Relaxed surfaces of WGe2 (Pnma)

Miller indices refer to the conventional cell with roughly a = 6.4 Å, b = 3.5 Å, c = 8.5 Å. A slab's termination, or an adsorbate's site, needn't be the most stable one. Unless it was free, the lattice is the bulk crystal's, which may come from another functional.

A (001) slab (16 Ge and 8 W atoms), relaxed in r2SCAN:
24
Lattice="3.4661 0 0 0 6.3772 0 0 0 32.503" pbc="T T F"
Ge 0.867 5.963 8.243
Ge 0.867 3.486 8.864
W 2.6 1.444 9.242
W 2.6 4.81 10.501
Ge 0.867 0.433 10.93
Ge 2.6 2.353 11.612
Ge 0.867 4.053 12.308
Ge 2.6 5.962 13.117
W 0.867 1.598 13.444
W 0.867 4.776 14.79
Ge 2.6 2.774 15.125
Ge 0.867 0.854 15.909
Ge 2.6 5.524 16.594
Ge 0.867 3.603 17.378
W 2.6 1.602 17.713
W 2.6 4.78 19.059
Ge 0.867 0.415 19.386
Ge 2.6 2.325 20.195
Ge 0.867 4.024 20.891
Ge 2.6 5.944 21.573
W 0.867 1.568 22.002
W 0.867 4.933 23.261
Ge 2.6 2.891 23.639
Ge 2.6 0.414 24.26

A (103) slab (32 Ge and 16 W atoms), relaxed in r2SCAN:
48
Lattice="3.4661 0 0 0 20.9505 0 0 0 27.6669" pbc="T T F"
Ge 0.867 16.14 8.146
Ge 2.6 11.725 9.045
W 2.6 14.537 9.467
W 2.6 17.644 9.572
Ge 2.6 8.531 9.757
Ge 0.867 19.641 9.841
Ge 0.867 1.154 10.144
Ge 2.6 4.655 10.086
W 0.867 6.666 10.445
W 0.867 10.285 10.603
Ge 0.867 12.89 10.583
Ge 0.867 15.993 10.754
W 2.6 2.434 11.717
W 2.6 20.06 11.874
Ge 2.6 17.451 12.077
Ge 0.867 4.439 12.224
Ge 2.6 14.289 12.224
Ge 2.6 6.633 12.367
Ge 0.867 8.507 12.485
Ge 2.6 10.614 12.633
Ge 0.867 0.819 12.936
W 0.867 12.554 13.231
W 0.867 16.025 13.422
Ge 0.867 18.718 13.353
W 2.6 4.925 14.245
Ge 2.6 2.232 14.314
W 2.6 8.397 14.436
Ge 2.6 20.132 14.731
Ge 0.867 10.337 15.034
Ge 2.6 12.443 15.182
Ge 0.867 14.318 15.3
Ge 0.867 6.662 15.443
Ge 2.6 16.512 15.443
Ge 0.867 3.499 15.589
W 0.867 0.89 15.793
W 0.867 18.516 15.95
Ge 2.6 4.958 16.913
Ge 2.6 8.06 17.084
W 2.6 10.666 17.064
W 2.6 14.285 17.222
Ge 2.6 19.796 17.523
Ge 0.867 16.295 17.581
Ge 2.6 1.309 17.826
Ge 0.867 12.42 17.909
W 0.867 3.307 18.095
W 0.867 6.414 18.2
Ge 0.867 9.225 18.622
Ge 2.6 4.811 19.521

A (210) slab (40 Ge and 20 W atoms), relaxed in r2SCAN:
60
Lattice="8.5385 0 0 0 9.4193 0 0 0 26.3919" pbc="T T F"
Ge 2.467 1.64 7.475
Ge 1.803 6.35 7.475
Ge 4.19 4.552 7.648
Ge 0.08 9.261 7.648
W 1.779 3.946 8.07
W 2.49 8.656 8.07
Ge 4.586 0.013 9.279
Ge 8.222 4.723 9.279
W 7.027 0.481 9.402
Ge 5.471 2.539 9.401
W 5.781 5.19 9.402
Ge 7.337 7.249 9.401
Ge 0.322 2.274 9.519
Ge 3.947 6.984 9.519
Ge 3.22 4.397 10.075
Ge 1.049 9.106 10.075
W 2.775 1.738 10.274
W 1.494 6.447 10.274
W 7.086 2.992 11.459
W 5.721 7.702 11.459
Ge 3.942 0.055 11.91
Ge 7.472 0.341 11.876
Ge 0.328 4.764 11.91
Ge 5.336 5.051 11.876
Ge 4.635 2.478 11.976
Ge 8.173 7.188 11.976
Ge 1.088 2.213 12.263
Ge 3.181 6.923 12.263
W 2.799 4.27 12.629
W 1.47 8.98 12.629
W 5.739 0.832 13.762
W 7.069 5.541 13.762
Ge 7.45 2.888 14.129
Ge 5.357 7.598 14.129
Ge 3.904 2.623 14.416
Ge 0.365 7.333 14.416
Ge 3.202 0.051 14.516
Ge 8.211 0.337 14.481
Ge 1.067 4.76 14.516
Ge 4.597 5.047 14.481
W 1.452 2.109 14.933
W 2.817 6.819 14.933
W 5.763 3.364 16.118
W 7.045 8.074 16.118
Ge 5.318 0.705 16.317
Ge 7.489 5.415 16.317
Ge 8.216 2.828 16.873
Ge 4.592 7.537 16.873
Ge 3.067 2.562 16.991
W 1.511 4.621 16.99
Ge 1.202 7.272 16.991
W 2.758 9.331 16.99
Ge 0.316 0.379 17.113
Ge 3.953 5.089 17.113
W 6.76 1.156 18.322
W 6.048 5.865 18.322
Ge 4.349 0.55 18.744
Ge 8.459 5.26 18.744
Ge 6.072 3.462 18.917
Ge 6.736 8.171 18.917

A (113) slab (40 Ge and 20 W atoms), relaxed in r2SCAN:
60
Lattice="7.2583 0 0 -2.2928 12.5049 0 0 0 25.1918" pbc="T T F"
Ge 2.619 1.747 7.523
Ge 4.394 5.108 7.503
Ge 0.705 0.223 7.58
W 4.529 10.236 7.688
Ge 5.468 7.954 7.759
Ge 2.195 10.908 8.005
Ge -0.381 10.599 8.823
Ge 5.821 0.657 9.043
Ge 0.795 4.958 9.072
W 2.908 3.55 9.264
Ge 5.703 3.778 9.304
W 3.312 0.232 9.508
W 0.631 2.15 9.504
W 3.31 8.676 9.453
W 6.069 6.424 9.626
Ge 3.47 6.098 9.707
Ge 0.623 8.365 9.842
Ge 4.659 10.768 10.088
Ge 2.101 10.743 10.947
Ge 5.355 8.472 11.1
Ge 1.582 0.733 11.434
Ge 4.051 1.75 11.412
W 1.506 6.357 11.458
W 6.239 0.117 11.61
Ge 6.398 2.734 11.562
W 4.294 4.336 11.55
W -0.446 10.568 11.572
Ge 1.677 3.681 11.687
Ge 2.99 8.464 12.068
Ge -1.091 6.211 12.23
Ge 0.453 8.519 12.962
Ge 3.631 6.266 13.124
Ge 4.943 11.049 13.505
W 2.675 2.108 13.581
W -0.192 4.162 13.62
W 2.326 10.394 13.642
Ge 0.223 11.996 13.63
W 5.114 8.373 13.734
Ge 4.863 0.475 13.78
Ge 0.073 1.492 13.758
Ge 1.266 6.258 14.092
Ge 4.52 3.987 14.245
Ge 1.961 3.962 15.104
Ge 5.998 6.365 15.349
Ge 3.151 8.632 15.484
W 0.552 8.306 15.566
W 1.024 0.075 15.688
W 5.601 1.993 15.684
W 3.31 6.053 15.738
Ge 0.918 10.952 15.887
W 3.712 11.18 15.927
Ge 3.092 1.567 16.149
Ge -1.433 9.772 16.119
Ge -0.257 4.131 16.369
Ge 4.426 3.822 17.187
Ge 1.153 6.776 17.433
W 2.092 4.494 17.503
Ge 0.95 2.001 17.611
Ge 6.294 0.478 17.669
Ge 2.227 9.621 17.689
